Relaxed crystal structures

PuAu3 (Cmcm), relaxed in r2SCAN:
{"group": "Cmcm", "cell": {"a": 6.108, "b": 11.599, "c": 4.784}, "sites": [["Pu", "4c", 0, 0.183, 0.25], ["Au", "4c", 0, 0.645, 0.25], ["Au", "8g", 0.25, 0.427, 0.25]]}

Ni3Zn (P63/mmc), relaxed in r2SCAN:
{"group": "P6_3/mmc", "cell": {"a": 5.01, "c": 4.062}, "sites": [["Ni", "6h", 0.8359, 0.6718, 0.25], ["Zn", "2c", "1/3", "2/3", 0.25]]}
